Relaxed surfaces of ThMg (Pm-3m)

Miller indices refer to the conventional cell with roughly a = 3.8 Å. A slab's termination, or an adsorbate's site, needn't be the most stable one. Unless it was free, the lattice is the bulk crystal's, which may come from another functional.

A (100) slab (4 Mg and 4 Th atoms), relaxed in r2SCAN with the first 4 atoms held:
8
Lattice="3.8517 0 0 0 3.8517 0 0 0 29.1009" pbc="T T F"
Th 0 0 11.662
Mg 1.926 1.926 13.588
Th 0 0 15.513
Mg 1.926 1.926 17.439
Th 0 0 7.906
Mg 1.926 1.926 9.744
Th 0 0 19.384
Mg 1.926 1.926 21.383

A (110) slab (6 Mg and 6 Th atoms), relaxed in r2SCAN:
12
Lattice="3.8517 0 0 0 5.4471 0 0 0 29.2377" pbc="T T F"
Mg 1.926 2.724 7.618
Th 0 0 8.02
Th 0 2.724 10.495
Mg 1.926 0 10.633
Mg 1.926 2.724 13.202
Th 0 0 13.282
Mg 1.926 0 16.036
Th 0 2.724 15.956
Mg 1.926 2.724 18.605
Th 0 0 18.742
Th 0 2.724 21.217
Mg 1.926 0 21.62

A (210) slab (18 Mg and 18 Th atoms), relaxed in r2SCAN:
36
Lattice="3.8517 0 0 0 17.2252 0 0 0 31.1227" pbc="T T F"
Mg 1.926 16.082 7.794
Th 0 1.521 8.898
Mg 1.926 4.37 9.106
Th 0 10.065 9.121
Mg 1.926 12.951 9.195
Th 0 6.93 10.427
Th 0 15.503 10.405
Mg 1.926 0.86 11.415
Mg 1.926 9.403 11.621
Th 0 3.59 11.863
Th 0 12.129 11.97
Mg 1.926 6.091 12.981
Mg 1.926 14.647 12.999
Th 0 17.222 13.908
Th 0 8.574 14.098
Mg 1.926 2.682 14.418
Mg 1.926 11.247 14.563
Th 0 5.168 15.561
Th 0 13.78 15.561
Mg 1.926 16.313 16.56
Mg 1.926 7.653 16.704
Th 0 1.761 17.024
Th 0 10.339 17.215
Mg 1.926 4.244 18.142
Mg 1.926 12.913 18.123
Th 0 15.431 19.153
Th 0 6.745 19.26
Mg 1.926 0.932 19.501
Mg 1.926 9.475 19.707
Th 0 3.405 20.696
Th 0 12.057 20.717
Mg 1.926 14.61 21.927
Th 0 0.27 22.002
Mg 1.926 5.965 22.017
Th 0 8.814 22.225
Mg 1.926 11.479 23.329

A (310) slab (13 Mg and 13 Th atoms), relaxed in r2SCAN:
26
Lattice="3.8517 0 0 0 12.1801 0 0 0 30.2361" pbc="T T F"
Mg 1.926 10.828 7.714
Th 0 4.645 8.132
Mg 1.926 7.475 8.637
Th 0 1.12 9.196
Th 0 9.822 10.202
Mg 1.926 3.583 10.45
Th 0 6.204 11.243
Mg 1.926 12.156 11.616
Mg 1.926 8.523 12.654
Th 0 2.424 12.777
Mg 1.926 4.979 13.698
Th 0 10.89 14.032
Mg 1.926 1.218 15.118
Th 0 7.308 15.118
Th 0 3.726 16.204
Mg 1.926 9.637 16.538
Th 0 0.012 17.459
Mg 1.926 6.093 17.582
Mg 1.926 2.46 18.62
Th 0 8.412 18.993
Mg 1.926 11.033 19.786
Th 0 4.794 20.035
Th 0 1.316 21.04
Mg 1.926 7.141 21.599
Th 0 9.972 22.104
Mg 1.926 3.788 22.522
